Relaxed structures from a DFT study of vanadium on Hf's site beside a vacancy of S in free-standing monolayer 1T-HfS2

They can include metastable forms and reference structures, such as a clean host or a free molecule. Learned potentials proposed many of the starting structures, and made any amorphous part.

A slab (Hf35S71V, charge +1, net moment 2 μB), relaxed in HSE06:
107
Lattice="21.8967 0 0 -10.9484 18.9631 0 0 0 19" pbc="T T F"
S 3.819 4.292 7.942
S 18.078 4.292 7.945
S -0.001 4.155 8.05
S 10.948 16.714 8.035
S 5.477 1.049 8.123
S 16.421 1.049 8.126
S 7.332 4.222 8.147
S 14.565 4.222 8.148
S -1.851 7.382 8.089
S 1.851 7.382 8.088
S 5.507 7.384 8.14
S 16.389 7.384 8.142
S -3.665 10.536 8.145
S 0 10.542 8.122
S 3.664 10.536 8.144
S 9.122 13.658 8.147
S 12.774 13.658 8.146
S -7.305 16.84 8.117
S -3.654 16.842 8.145
S 3.654 16.843 8.146
S 7.305 16.842 8.119
S 1.693 1.035 8.162
S 20.204 1.036 8.169
S 9.126 1.05 8.16
S 12.771 1.05 8.161
S 10.949 4.218 8.168
S 9.134 7.371 8.182
S 12.763 7.371 8.183
S 7.311 10.523 8.163
S 10.949 10.513 8.176
S 14.586 10.523 8.164
S -5.481 13.69 8.156
S -1.827 13.695 8.154
S 1.827 13.695 8.154
S 5.481 13.691 8.156
S 0 16.846 8.159
Hf 2.08 3.282 9.18
Hf 19.816 3.283 9.185
V 10.95 18.657 9.28
Hf 0 6.314 9.46
Hf -1.818 9.493 9.54
Hf 1.818 9.493 9.539
Hf -7.379 18.952 9.517
Hf 7.38 18.952 9.523
Hf 5.566 3.132 9.561
Hf 9.148 3.147 9.592
Hf 12.749 3.147 9.592
Hf 16.33 3.132 9.564
Hf 7.319 6.325 9.612
Hf 10.948 6.324 9.627
Hf 14.577 6.325 9.614
Hf -3.696 6.399 9.559
Hf 3.696 6.399 9.557
Hf 5.496 9.509 9.587
Hf 9.13 9.481 9.62
Hf 12.766 9.481 9.621
Hf 16.401 9.509 9.588
Hf -3.652 12.647 9.582
Hf 0 12.65 9.583
Hf 3.653 12.647 9.582
Hf 7.307 12.646 9.593
Hf 10.948 12.632 9.594
Hf 14.59 12.644 9.594
Hf -5.487 15.805 9.582
Hf -1.828 15.799 9.595
Hf 1.829 15.799 9.595
Hf 5.488 15.805 9.583
Hf 9.126 15.787 9.566
Hf 12.772 15.784 9.565
Hf -3.67 18.935 9.56
Hf 0 18.944 9.585
Hf 3.671 18.935 9.561
S -1.823 5.149 10.833
S 1.824 5.148 10.83
S 3.561 2.18 10.863
S 18.335 2.18 10.867
S 0 8.366 10.946
S -9.25 17.941 10.871
S 9.25 17.938 10.874
S 7.287 2.093 11.018
S 10.948 2.093 11.034
S 14.608 2.093 11.02
S 9.12 5.25 11.042
S 5.453 5.253 10.982
S 12.776 5.25 11.043
S 16.443 5.254 10.985
S -3.632 8.416 11.002
S 3.632 8.415 11.001
S 7.289 8.425 11.038
S 14.608 8.425 11.039
S -5.469 11.583 11.026
S -1.822 11.565 11.001
S 1.822 11.565 11.001
S 5.469 11.583 11.026
S 9.122 11.588 11.038
S 12.775 11.589 11.038
S -3.661 14.749 11.017
S 0 14.741 11.023
S 3.661 14.749 11.017
S 10.949 14.748 11.005
S -7.308 14.752 11.014
S 7.308 14.752 11.014
S -5.528 17.934 10.983
S -1.841 17.909 11.014
S 1.84 17.909 11.014
S 5.527 17.933 10.985
S 10.948 8.422 11.058

A slab (Hf35S71V, charge +2, net moment 1 μB), relaxed in rev-vdW-DF2:
107
Lattice="21.7761 0 0 -10.888 18.8586 0 0 0 19" pbc="T T F"
S 3.784 4.255 7.921
S 17.992 4.256 7.923
S 0 4.14 8.002
S -1.848 7.342 8.042
S 1.847 7.341 8.041
S 10.888 16.649 7.983
S 5.431 1.044 8.09
S 16.345 1.045 8.091
S 9.07 1.052 8.127
S 12.706 1.052 8.128
S 7.281 4.199 8.127
S 10.888 4.201 8.145
S 14.495 4.199 8.129
S 5.481 7.343 8.109
S 16.296 7.343 8.111
S -3.654 10.479 8.096
S 0 10.488 8.061
S 3.654 10.479 8.095
S 7.284 10.476 8.136
S 14.492 10.476 8.137
S -5.467 13.616 8.118
S -1.819 13.629 8.096
S 1.819 13.629 8.096
S 5.467 13.616 8.118
S 9.092 13.624 8.149
S 12.685 13.623 8.15
S -7.293 16.729 8.101
S 7.293 16.729 8.101
S -3.637 16.763 8.097
S 0 16.765 8.11
S 3.637 16.764 8.098
S 1.616 0.998 8.173
S 20.159 0.998 8.172
S 9.085 7.337 8.167
S 12.691 7.337 8.168
S 10.888 10.472 8.173
Hf 2.048 3.263 9.179
Hf 19.728 3.263 9.182
V 10.888 18.421 9.2
Hf 0 6.287 9.421
Hf -3.667 6.362 9.542
Hf 3.667 6.362 9.539
Hf -1.804 9.443 9.498
Hf 1.804 9.443 9.497
Hf -3.622 12.58 9.54
Hf 0 12.58 9.538
Hf 3.622 12.58 9.54
Hf -5.427 15.726 9.54
Hf 5.427 15.727 9.54
Hf -3.644 18.841 9.547
Hf 3.644 18.841 9.548
Hf -7.316 18.852 9.488
Hf 7.317 18.853 9.487
Hf 5.526 3.121 9.566
Hf 9.095 3.134 9.583
Hf 12.68 3.134 9.584
Hf 16.25 3.122 9.568
Hf 7.277 6.288 9.608
Hf 10.888 6.286 9.627
Hf 14.499 6.288 9.61
Hf -5.455 9.445 9.568
Hf 5.455 9.445 9.566
Hf 9.083 9.42 9.628
Hf 12.693 9.42 9.629
Hf 7.246 12.543 9.58
Hf 14.531 12.542 9.581
Hf 10.888 12.551 9.63
Hf -9.007 15.64 9.641
Hf 9.008 15.641 9.641
Hf -1.81 15.715 9.561
Hf 1.81 15.715 9.56
Hf 0 18.847 9.565
S -1.803 5.123 10.829
S 1.804 5.123 10.827
S -9.276 17.876 10.838
S 9.276 17.876 10.838
S 3.524 2.15 10.869
S 18.251 2.149 10.87
S 0 8.329 10.924
S 7.241 2.078 11.024
S 10.888 2.08 11.036
S 14.534 2.078 11.026
S 5.412 5.226 10.99
S 16.364 5.226 10.992
S -3.605 8.377 10.993
S 3.605 8.377 10.991
S 7.237 8.383 11.045
S 14.538 8.383 11.047
S -5.432 11.53 11.022
S -1.809 11.507 10.976
S 1.81 11.507 10.975
S 5.432 11.529 11.02
S -3.639 14.671 10.997
S 0 14.66 11.002
S 3.639 14.67 10.997
S 10.888 14.676 11.042
S -5.509 17.832 10.976
S -1.832 17.808 11.005
S 1.832 17.808 11.005
S 5.509 17.832 10.976
S 9.066 5.221 11.054
S 12.709 5.221 11.055
S 10.888 8.378 11.079
S 9.057 11.53 11.059
S 12.719 11.53 11.06
S -7.241 14.68 11.053
S 7.241 14.68 11.052

A slab (Hf35S71V, charge +1, net moment 2 μB), relaxed in rev-vdW-DF2:
107
Lattice="21.7761 0 0 -10.888 18.8586 0 0 0 19" pbc="T T F"
S 3.789 4.264 7.924
S 17.987 4.264 7.923
S 0 4.151 8.002
S 10.888 16.618 8.004
S 5.434 1.044 8.103
S 9.072 1.048 8.138
S 12.704 1.048 8.138
S 16.342 1.044 8.102
S 7.285 4.201 8.13
S 10.888 4.2 8.15
S 14.491 4.201 8.129
S -1.846 7.348 8.056
S 1.846 7.348 8.056
S 5.479 7.343 8.118
S 16.297 7.343 8.118
S -3.65 10.483 8.114
S 0 10.49 8.085
S 3.65 10.483 8.114
S 7.277 10.468 8.143
S 14.5 10.468 8.142
S -5.458 13.62 8.13
S -1.819 13.627 8.121
S 1.819 13.627 8.121
S 5.458 13.62 8.13
S 9.079 13.588 8.127
S 12.697 13.588 8.127
S 7.275 16.75 8.096
S -7.275 16.75 8.096
S -3.639 16.755 8.117
S 0 16.759 8.128
S 3.639 16.755 8.117
S 1.646 1.014 8.152
S 20.129 1.014 8.151
S 9.085 7.333 8.168
S 12.691 7.333 8.168
S 10.888 10.459 8.163
Hf 2.051 3.264 9.173
Hf 19.725 3.264 9.173
V 10.888 18.486 9.269
Hf 0 6.289 9.437
Hf -1.807 9.447 9.521
Hf 1.807 9.447 9.52
Hf -7.363 18.856 9.509
Hf 7.363 18.856 9.508
Hf 5.527 3.113 9.562
Hf 9.095 3.128 9.586
Hf 12.681 3.128 9.586
Hf 16.249 3.112 9.561
Hf 7.276 6.29 9.612
Hf 10.888 6.29 9.631
Hf 14.5 6.289 9.612
Hf -3.672 6.369 9.55
Hf 3.672 6.369 9.551
Hf 9.08 9.43 9.623
Hf 12.696 9.43 9.623
Hf 5.466 9.463 9.578
Hf 16.31 9.463 9.578
Hf -3.632 12.584 9.566
Hf 0 12.587 9.563
Hf 3.632 12.584 9.567
Hf 7.266 12.58 9.586
Hf 10.888 12.564 9.602
Hf 14.51 12.58 9.586
Hf -9.063 15.696 9.571
Hf -5.456 15.728 9.573
Hf -1.819 15.72 9.581
Hf 1.819 15.72 9.582
Hf 5.456 15.728 9.572
Hf 9.062 15.695 9.571
Hf -3.662 18.835 9.554
Hf 0 18.843 9.575
Hf 3.661 18.835 9.554
S -1.804 5.122 10.833
S 1.804 5.123 10.834
S 3.526 2.165 10.875
S 18.25 2.165 10.874
S 0 8.328 10.943
S -9.226 17.846 10.891
S 9.225 17.846 10.891
S 7.242 2.082 11.031
S 10.888 2.083 11.044
S 14.535 2.082 11.03
S 5.416 5.226 10.994
S 16.36 5.226 10.994
S -3.606 8.374 11.006
S 3.606 8.374 11.006
S -5.436 11.524 11.032
S -1.81 11.507 10.999
S 1.81 11.507 10.999
S 5.436 11.524 11.032
S -7.267 14.677 11.029
S -3.642 14.672 11.02
S 0 14.663 11.022
S 3.642 14.672 11.02
S 7.266 14.677 11.029
S 10.888 14.674 11.018
S -5.508 17.838 10.99
S -1.832 17.813 11.019
S 1.832 17.813 11.019
S 5.508 17.838 10.99
S 9.067 5.22 11.057
S 12.709 5.22 11.056
S 7.244 8.382 11.052
S 10.888 8.378 11.077
S 14.532 8.382 11.051
S 9.068 11.53 11.055
S 12.708 11.53 11.055

A slab (Hf35S71V, net moment 3 μB), relaxed in rev-vdW-DF2:
107
Lattice="21.7761 0 0 -10.888 18.8586 0 0 0 19" pbc="T T F"
S 3.789 4.259 7.935
S 17.986 4.259 7.933
S 0 4.152 8.011
S 10.888 16.606 7.983
S 5.43 1.036 8.128
S 16.346 1.036 8.127
S 7.284 4.195 8.138
S 14.492 4.195 8.138
S -1.844 7.35 8.073
S 1.844 7.349 8.073
S 5.474 7.339 8.126
S 16.302 7.34 8.125
S -3.645 10.487 8.13
S 0 10.491 8.11
S 3.645 10.486 8.131
S 7.269 10.466 8.141
S 10.888 10.456 8.148
S 14.507 10.466 8.141
S -5.453 13.627 8.145
S -1.819 13.626 8.148
S 1.819 13.626 8.147
S 5.453 13.627 8.145
S 9.071 13.585 8.115
S 12.705 13.585 8.115
S -3.642 16.75 8.144
S 3.643 16.75 8.143
S -7.271 16.763 8.105
S 7.271 16.763 8.104
S 1.645 1.008 8.174
S 9.072 1.04 8.157
S 12.704 1.04 8.157
S 20.131 1.007 8.172
S 10.888 4.192 8.156
S 9.083 7.328 8.164
S 12.693 7.328 8.164
S 0 16.753 8.155
Hf 2.051 3.248 9.18
Hf 19.724 3.249 9.178
V 10.888 18.477 9.364
Hf 0 6.28 9.457
Hf -1.81 9.447 9.543
Hf 1.81 9.447 9.543
Hf 5.522 3.102 9.57
Hf 9.094 3.123 9.594
Hf 12.682 3.123 9.593
Hf 16.254 3.101 9.569
Hf 7.274 6.29 9.613
Hf 10.888 6.295 9.627
Hf 14.502 6.29 9.613
Hf -3.674 6.368 9.562
Hf 3.674 6.367 9.564
Hf 9.08 9.442 9.609
Hf 12.697 9.442 9.609
Hf 5.475 9.475 9.585
Hf 16.301 9.476 9.584
Hf -3.644 12.589 9.592
Hf 0 12.591 9.592
Hf 3.644 12.589 9.592
Hf 7.288 12.614 9.591
Hf 10.888 12.588 9.574
Hf 14.488 12.614 9.591
Hf -5.49 15.732 9.604
Hf -1.829 15.72 9.61
Hf 1.829 15.72 9.61
Hf 5.49 15.733 9.604
Hf 9.12 15.744 9.557
Hf 12.656 15.744 9.558
Hf -7.401 18.843 9.552
Hf -3.676 18.829 9.573
Hf 0 18.836 9.596
Hf 3.677 18.829 9.572
Hf 7.402 18.844 9.55
S -1.805 5.117 10.844
S 1.804 5.117 10.845
S 3.527 2.174 10.897
S 18.25 2.174 10.895
S 7.243 2.085 11.046
S 14.533 2.085 11.045
S 5.422 5.227 11.003
S 16.355 5.227 11.001
S 0 8.325 10.962
S -3.61 8.37 11.019
S 3.61 8.371 11.02
S -5.443 11.519 11.043
S -1.813 11.505 11.021
S 1.813 11.505 11.021
S 5.443 11.52 11.043
S 9.078 11.528 11.045
S 12.698 11.528 11.045
S -7.281 14.669 11.038
S -3.647 14.671 11.044
S 0 14.663 11.048
S 3.647 14.671 11.044
S 7.281 14.669 11.038
S 10.888 14.661 11.035
S -9.185 17.816 10.969
S -5.504 17.837 11.021
S -1.832 17.815 11.042
S 1.833 17.815 11.042
S 5.504 17.837 11.02
S 9.184 17.816 10.969
S 10.888 2.086 11.058
S 9.069 5.222 11.058
S 12.707 5.222 11.057
S 7.252 8.383 11.051
S 10.888 8.38 11.067
S 14.525 8.383 11.051
